Relaxed surfaces of ClMgSe4Zn3H (P21/m)

Miller indices refer to the conventional cell with roughly a = 4.0 Å, b = 4.0 Å, c = 27.2 Å, beta = 91.1°. A slab's termination, or an adsorbate's site, needn't be the most stable one. Unless it was free, the lattice is the bulk crystal's, which may come from another functional.

A (001) slab (2 Cl, 2 H, 2 Mg, 8 Se and 6 Zn atoms), relaxed in r2SCAN+rVV10:
20
Lattice="3.9807 0 0 0 4.0099 0 0 0 39.8145" pbc="T T F"
H 1.302 3.007 6.934
Se 2.663 3.007 7.491
Zn 2.463 1.002 8.913
Se 0.48 1.002 10.325
Zn 0.489 3.007 11.724
Se 2.479 3.007 13.137
Zn 2.479 1.002 14.538
Se 0.488 1.002 15.955
Mg 0.49 3.007 17.506
Cl 2.48 3.007 18.779
Cl 0.49 1.002 21.036
Mg 2.48 1.002 22.309
Se 2.482 3.007 23.86
Zn 0.491 3.007 25.276
Se 0.491 1.002 26.677
Zn 2.481 1.002 28.09
Se 2.49 3.007 29.49
Zn 0.507 3.007 30.901
Se 0.307 1.002 32.323
H 1.669 1.002 32.88

A (001) slab (2 Cl, 2 H, 2 Mg, 8 Se and 6 Zn atoms), relaxed in r2SCAN+rVV10:
20
Lattice="3.9807 0 0 0 4.0099 0 0 0 39.5683" pbc="T T F"
Cl 1.06 1.002 6.967
Mg 3.05 1.002 8.257
Se 3.053 3.007 9.809
Zn 1.063 3.007 11.226
Se 1.063 1.002 12.628
Zn 3.053 1.002 14.041
Se 3.061 3.007 15.44
Zn 1.079 3.007 16.85
Se 0.897 1.002 18.271
H 2.27 1.002 18.802
H 1.206 3.007 20.766
Se 2.579 3.007 21.298
Zn 2.397 1.002 22.719
Se 0.414 1.002 24.129
Zn 0.422 3.007 25.528
Se 2.412 3.007 26.94
Zn 2.413 1.002 28.342
Se 0.422 1.002 29.759
Mg 0.425 3.007 31.311
Cl 2.415 3.007 32.601

A (001) slab (4 Cl, 4 H, 4 Mg, 16 Se and 12 Zn atoms), relaxed in r2SCAN+rVV10 with the first 22 atoms held:
40
Lattice="3.9807 0 0 0 4.0099 0 0 0 66.9366" pbc="T T F"
H 2.222 1.002 18.847
H 1.253 3.007 20.721
Se 2.634 3.007 21.221
Zn 2.466 1.002 22.64
Se 0.483 1.002 24.045
Zn 0.489 3.007 25.435
Se 2.478 3.007 26.838
Zn 2.477 1.002 28.229
Se 0.487 1.002 29.637
Mg 0.488 3.007 31.163
Cl 2.478 3.007 32.408
Cl 0.492 1.002 34.528
Mg 2.483 1.002 35.774
Se 2.483 3.007 37.299
Zn 0.493 3.007 38.707
Se 0.492 1.002 40.098
Zn 2.481 1.002 41.502
Se 2.487 3.007 42.891
Zn 0.504 3.007 44.296
Se 0.336 1.002 45.715
H 1.717 1.002 46.216
H 0.748 3.007 48.089
Cl 1.053 1.002 6.974
Mg 3.044 1.002 8.264
Se 3.044 3.007 9.817
Zn 1.054 3.007 11.234
Se 1.052 1.002 12.636
Zn 3.042 1.002 14.049
Se 3.052 3.007 15.448
Zn 1.07 3.007 16.859
Se 0.865 1.002 18.275
Se 2.105 3.007 48.661
Zn 1.9 1.002 50.077
Se 3.899 1.002 51.488
Zn 3.909 3.007 52.888
Se 1.918 3.007 54.3
Zn 1.917 1.002 55.702
Se 3.907 1.002 57.12
Mg 3.907 3.007 58.672
Cl 1.917 3.007 59.962
